Relaxed structures: I41/amd Sn(100) on F-43m SiGe(110)

6 cells of Sn(100) on 5 of SiGe(110), with [001] along [1-11]; the film is strained by +0.2% and −3.3% in the plane and +1.7% along its normal. The learned potential PET-MAD placed the film on the substrate, for up to three pairs of terminations. DFT then relaxed up to 6 Å on each side of the interface, with the rest of the substrate held and the rest of the film rigid, and the same atoms of each slab alone.

The interface (Ge60H10Si60Sn48), relaxed in r2SCAN+rVV10:
178
Lattice="-7.8213 5.5305 0 -3.9106 -11.061 0 0 0 48" pbc="T T F"
H -3.897 -10.541 6.809
H -5.86 -7.421 6.78
H -7.808 -5.011 6.809
H -3.897 -5.011 6.809
H -9.77 -1.89 6.78
H -5.859 -1.89 6.78
H -1.949 -1.89 6.78
H -7.808 0.519 6.809
H -3.897 0.519 6.809
H -5.859 3.64 6.78
Si -3.903 -9.662 8.017
Ge -5.858 -8.313 8.032
Si -7.814 -4.132 8.017
Si -3.903 -4.132 8.017
Ge -9.769 -2.783 8.032
Ge -5.858 -2.783 8.032
Ge -1.948 -2.783 8.032
Si -7.814 1.399 8.017
Si -3.903 1.399 8.017
Ge -5.858 2.748 8.032
Si -9.771 -6.908 9.951
Si -5.86 -6.908 9.951
Ge -11.725 -5.528 9.952
Ge -7.814 -5.528 9.952
Ge -3.903 -5.528 9.952
Si -9.771 -1.377 9.951
Si -5.86 -1.377 9.951
Si -1.95 -1.377 9.951
Ge -7.814 0.002 9.952
Ge -3.903 0.002 9.952
Si -3.908 -9.677 11.905
Ge -5.862 -8.294 11.906
Si -7.819 -4.147 11.905
Si -3.908 -4.147 11.905
Ge -9.773 -2.764 11.906
Ge -5.862 -2.764 11.906
Ge -1.952 -2.764 11.906
Si -7.819 1.384 11.905
Si -3.908 1.384 11.905
Ge -5.862 2.766 11.906
Si -5.866 -6.913 13.86
Ge -7.821 -5.53 13.86
Ge -3.911 -5.53 13.86
Si -9.777 -1.383 13.86
Si -5.866 -1.383 13.86
Si -1.955 -1.383 13.86
Ge -7.821 0 13.86
Ge -3.911 0 13.86
Ge 0 0 13.86
Si -5.866 4.148 13.86
Si -3.911 -9.678 15.816
Ge -5.866 -8.296 15.816
Si -7.821 -4.148 15.816
Si -3.911 -4.148 15.816
Ge -9.777 -2.765 15.816
Ge -5.866 -2.765 15.816
Ge -1.955 -2.765 15.816
Si -7.821 1.383 15.816
Si -3.911 1.383 15.816
Ge -5.866 2.765 15.816
Si -5.866 -6.913 17.771
Ge -7.821 -5.53 17.771
Ge -3.911 -5.53 17.771
Si -9.777 -1.383 17.771
Si -5.866 -1.383 17.771
Si -1.955 -1.383 17.771
Ge -7.821 0 17.771
Ge -3.911 0 17.771
Ge 0 0 17.771
Si -5.866 4.148 17.771
Si -3.911 -9.678 19.726
Ge -5.866 -8.296 19.726
Si -7.821 -4.148 19.726
Si -3.911 -4.148 19.726
Ge -9.777 -2.765 19.726
Ge -5.866 -2.765 19.726
Ge -1.955 -2.765 19.726
Si -7.821 1.383 19.726
Si -3.911 1.383 19.726
Ge -5.866 2.765 19.726
Si -5.866 -6.913 21.682
Ge -7.821 -5.53 21.682
Ge -3.911 -5.53 21.682
Si -9.777 -1.383 21.682
Si -5.866 -1.383 21.682
Si -1.955 -1.383 21.682
Ge -7.821 0 21.682
Ge -3.911 0 21.682
Ge 0 0 21.682
Si -5.866 4.148 21.682
Si -3.911 -9.678 23.637
Ge -5.866 -8.296 23.637
Si -7.821 -4.148 23.637
Si -3.911 -4.148 23.637
Ge -9.777 -2.765 23.637
Ge -5.866 -2.765 23.637
Ge -1.955 -2.765 23.637
Si -7.821 1.383 23.637
Si -3.911 1.383 23.637
Ge -5.866 2.765 23.637
Si -9.761 -6.898 25.572
Si -5.867 -6.911 25.612
Ge -7.811 -5.514 25.619
Ge -3.902 -5.534 25.615
Si -9.774 -1.402 25.623
Si -5.872 -1.385 25.583
Si -1.951 -1.381 25.587
Ge -7.83 -0.01 25.588
Ge -3.908 -0.018 25.576
Ge -7.814 5.527 25.575
Si -3.907 -9.675 27.515
Ge -5.864 -2.766 27.532
Ge -1.948 -2.75 27.548
Si -7.819 1.408 27.514
Si -3.908 1.35 27.532
Ge -5.849 2.724 27.468
Ge -5.871 -8.327 27.557
Si -7.81 -4.16 27.619
Si -3.904 -4.124 27.571
Ge -9.767 -2.777 27.613
Ge -11.691 -5.555 29.417
Si -5.873 4.096 29.389
Si -5.845 -6.97 29.538
Ge -3.92 -5.547 29.502
Si -5.899 -1.382 29.473
Si -1.952 -1.391 29.523
Si -9.736 -1.319 29.54
Ge -3.904 0.003 29.511
Ge -7.787 0.072 29.471
Ge -7.817 -5.596 29.568
Sn -11.127 -4.15 31.634
Sn -6.489 -2.877 31.599
Sn -2.281 -2.695 31.81
Sn -5.913 3.05 31.786
Sn -3.657 1.345 31.876
Sn -5.414 -7.8 32.08
Sn -4.39 -4.808 32.114
Sn -9.199 -1.853 32.144
Sn -7.874 0.936 32.066
Sn -8.436 -5.373 32.308
Sn -4.676 -1.098 32.953
Sn -0.479 -0.842 33.096
Sn -4.679 -4.749 35.147
Sn -9.906 -1.13 35.081
Sn -6.699 0.082 35.069
Sn -4.797 -7.974 35.16
Sn -7.4 -6.221 35.151
Sn -4.245 1.855 35.244
Sn -10.02 -4.392 35.258
Sn -1.333 -3.696 35.32
Sn -7.28 -2.901 35.26
Sn -6.655 3.661 35.284
Sn -3.721 -1.944 35.446
Sn -1.738 0.248 35.409
Sn -5.061 -7.916 38.197
Sn -7.669 -6.073 38.197
Sn -4.461 -4.887 38.201
Sn -10.276 -4.229 38.197
Sn -1.803 -3.308 38.197
Sn -7.068 -3.044 38.201
Sn -4.41 -1.464 38.197
Sn -9.675 -1.2 38.201
Sn -1.202 -0.279 38.201
Sn -7.017 0.379 38.197
Sn -3.809 1.565 38.201
Sn -6.416 3.408 38.201
Sn -4.815 -8.093 41.166
Sn -7.423 -6.25 41.166
Sn -4.703 -4.713 41.17
Sn -10.03 -4.406 41.166
Sn -1.557 -3.484 41.166
Sn -7.31 -2.869 41.17
Sn -4.164 -1.641 41.166
Sn -9.917 -1.026 41.17
Sn -1.444 -0.104 41.17
Sn -6.771 0.202 41.166
Sn -4.051 1.739 41.17
Sn -6.658 3.583 41.17

The strained slab of I41/amd Sn(100) alone (Sn48), relaxed in r2SCAN+rVV10:
48
Lattice="-7.8213 5.5305 0 -3.9106 -11.061 0 0 0 22.4" pbc="T T F"
Sn -4.978 -7.971 6.845
Sn -7.585 -6.128 6.846
Sn -4.426 -4.926 6.849
Sn -10.192 -4.285 6.845
Sn -1.719 -3.362 6.845
Sn -7.033 -3.083 6.85
Sn -4.327 -1.519 6.845
Sn -9.64 -1.24 6.85
Sn -1.168 -0.318 6.85
Sn -6.933 0.325 6.845
Sn -3.775 1.526 6.849
Sn -6.381 3.369 6.849
Sn -4.842 -8.093 9.739
Sn -7.449 -6.25 9.74
Sn -4.567 -4.801 9.743
Sn -10.056 -4.406 9.739
Sn -1.583 -3.484 9.739
Sn -7.174 -2.957 9.743
Sn -4.19 -1.641 9.739
Sn -9.781 -1.114 9.743
Sn -1.308 -0.192 9.743
Sn -6.797 0.203 9.739
Sn -3.915 1.651 9.743
Sn -6.522 3.495 9.743
Sn -5.003 -7.961 12.686
Sn -7.61 -6.118 12.686
Sn -4.402 -4.932 12.69
Sn -10.217 -4.274 12.686
Sn -1.744 -3.353 12.686
Sn -7.009 -3.089 12.69
Sn -4.351 -1.509 12.686
Sn -9.616 -1.245 12.69
Sn -1.143 -0.324 12.69
Sn -6.958 0.334 12.686
Sn -3.75 1.52 12.69
Sn -6.357 3.364 12.69
Sn -4.757 -8.138 15.654
Sn -7.364 -6.295 15.654
Sn -4.644 -4.758 15.659
Sn -9.971 -4.451 15.654
Sn -1.498 -3.529 15.654
Sn -7.252 -2.914 15.659
Sn -4.105 -1.686 15.654
Sn -9.859 -1.071 15.659
Sn -1.386 -0.149 15.659
Sn -6.712 0.158 15.654
Sn -3.993 1.695 15.659
Sn -6.6 3.538 15.659
